Relaxed crystal structures

K3Au5Cd2 (Cmmm), relaxed in r2SCAN:
{"group": "Cmmm", "cell": {"a": 5.618, "b": 13.649, "c": 7.318}, "sites": [["K", "2a", 0, 0, 0], ["K", "4j", 0, 0.1571, 0.5], ["Au", "2c", 0.5, 0, 0.5], ["Au", "8n", 0, 0.3937, 0.1942], ["Cd", "4e", 0.25, 0.25, 0]]}

K2Au (I4/mcm), relaxed in r2SCAN:
{"group": "I4/mcm", "cell": {"a": 8.062, "c": 7.47}, "sites": [["Au", "4a", 0, 0, 0.25], ["K", "8h", 0.2006, 0.7006, 0]]}

K5Li4Au (P-3m1), relaxed in r2SCAN:
{"group": "P-3m1", "cell": {"a": 4.559, "c": 24.187}, "sites": [["Au", "1a", 0, 0, 0], ["Li", "2d", "1/3", "2/3", 0.0507], ["Li", "2d", "2/3", "1/3", 0.051], ["K", "2c", 0, 0, 0.1676], ["K", "2d", "1/3", "2/3", 0.3348], ["K", "1b", 0, 0, 0.5]]}

K3Li2Au (P4/nmm), relaxed in r2SCAN:
{"group": "P4/nmm", "origin": 1, "cell": {"a": 4.439, "c": 27.878}, "sites": [["Au", "2c", 0, 0.5, 0.0022], ["Li", "4f", 0, 0, 0.052], ["K", "2c", 0, 0.5, 0.1682], ["K", "2c", 0, 0.5, 0.6981], ["K", "2c", 0, 0.5, 0.434]]}

KNa4Au (P4/mmm), relaxed in r2SCAN:
{"group": "P4/mmm", "cell": {"a": 3.938, "c": 13.369}, "sites": [["Au", "1a", 0, 0, 0], ["Na", "2h", 0.5, 0.5, 0.1069], ["Na", "2g", 0, 0, 0.2608], ["K", "1d", 0.5, 0.5, 0.5]]}

K2Na2Au (P4/nmm), no spin, relaxed in r2SCAN:
{"group": "P4/nmm", "origin": 1, "cell": {"a": 4.888, "c": 20.388}, "sites": [["Au", "2c", 0, 0.5, 0.0012], ["Na", "4f", 0, 0, 0.0834], ["K", "2c", 0, 0.5, 0.2589], ["K", "2c", 0, 0.5, 0.5789]]}

K3Li2Au (P4/nmm), no spin, relaxed in r2SCAN:
{"group": "P4/nmm", "origin": 2, "cell": {"a": 4.438, "c": 27.872}, "sites": [["K", "2c", 0.25, 0.25, 0.066], ["K", "2c", 0.25, 0.25, 0.3316], ["K", "2c", 0.25, 0.25, 0.8019], ["Li", "4f", 0.75, 0.25, 0.4478], ["Au", "2c", 0.25, 0.25, 0.4977]]}

K4Li5Au (I4/mmm), no spin, relaxed in r2SCAN:
{"group": "I4/mmm", "cell": {"a": 4.28, "c": 42.966}, "sites": [["Au", "2a", 0, 0, 0], ["Li", "2b", 0, 0, 0.5], ["Li", "8g", 0, 0.5, 0.0398], ["K", "4e", 0, 0, 0.1154], ["K", "4e", 0, 0, 0.2946]]}

K4Li5Au (I4/mmm), relaxed in r2SCAN:
{"group": "I4/mmm", "cell": {"a": 4.28, "c": 42.968}, "sites": [["Au", "2a", 0, 0, 0], ["Li", "2b", 0, 0, 0.5], ["Li", "8g", 0, 0.5, 0.0398], ["K", "4e", 0, 0, 0.1154], ["K", "4e", 0, 0, 0.2946]]}

K4LiAu (P4/nmm), no spin, relaxed in r2SCAN:
{"group": "P4/nmm", "origin": 1, "cell": {"a": 4.807, "c": 28.232}, "sites": [["Au", "2a", 0, 0, 0], ["Li", "2c", 0, 0.5, 0.0333], ["K", "2c", 0, 0.5, 0.9115], ["K", "2c", 0, 0.5, 0.2077], ["K", "2c", 0, 0.5, 0.6756], ["K", "2c", 0, 0.5, 0.4414]]}

K7Li3Au2 (Amm2), relaxed in r2SCAN:
{"group": "Amm2", "cell": {"a": 4.628, "b": 4.611, "c": 56.45}, "sites": [["Au", "2b", 0.5, 0, -0.0011], ["Au", "2a", 0, 0, 0.5], ["Li", "2a", 0, 0, 0.9751], ["Li", "2b", 0.5, 0, 0.4789], ["Li", "2a", 0, 0, 0.0217], ["K", "2b", 0.5, 0, 0.5454], ["K", "2a", 0, 0, 0.1079], ["K", "2b", 0.5, 0, 0.6704], ["K", "2a", 0, 0, 0.233], ["K", "2b", 0.5, 0, 0.7955], ["K", "2a", 0, 0, 0.3581], ["K", "2b", 0.5, 0, 0.9217]]}

K2Li7Au (Amm2), relaxed in r2SCAN:
{"group": "Amm2", "cell": {"a": 4.207, "b": 4.225, "c": 32.719}, "sites": [["Au", "2a", 0, 0, 0], ["Li", "2b", 0.5, 0, 0.5017], ["Li", "2b", 0.5, 0, 0.0546], ["Li", "2b", 0.5, 0, 0.9476], ["Li", "2a", 0, 0, 0.5546], ["Li", "2a", 0, 0, 0.4475], ["Li", "2a", 0, 0, 0.1225], ["Li", "2b", 0.5, 0, 0.6264], ["K", "2b", 0.5, 0, 0.2255], ["K", "2a", 0, 0, 0.8471]]}

KLi3Au2 (P4/nmm), no spin, relaxed in r2SCAN:
{"group": "P4/nmm", "origin": 1, "cell": {"a": 4.405, "c": 16.256}, "sites": [["Li", "2a", 0, 0, 0], ["Au", "2c", 0, 0.5, 0.0966], ["Au", "2c", 0, 0.5, 0.9052], ["Li", "4f", 0, 0, 0.1839], ["K", "2c", 0, 0.5, 0.3837]]}

KLi3Au2 (P4/nmm), relaxed in r2SCAN:
{"group": "P4/nmm", "origin": 1, "cell": {"a": 4.405, "c": 16.244}, "sites": [["Li", "2a", 0, 0, 0], ["Au", "2c", 0, 0.5, 0.0967], ["Au", "2c", 0, 0.5, 0.9051], ["Li", "4f", 0, 0, 0.184], ["K", "2c", 0, 0.5, 0.3837]]}
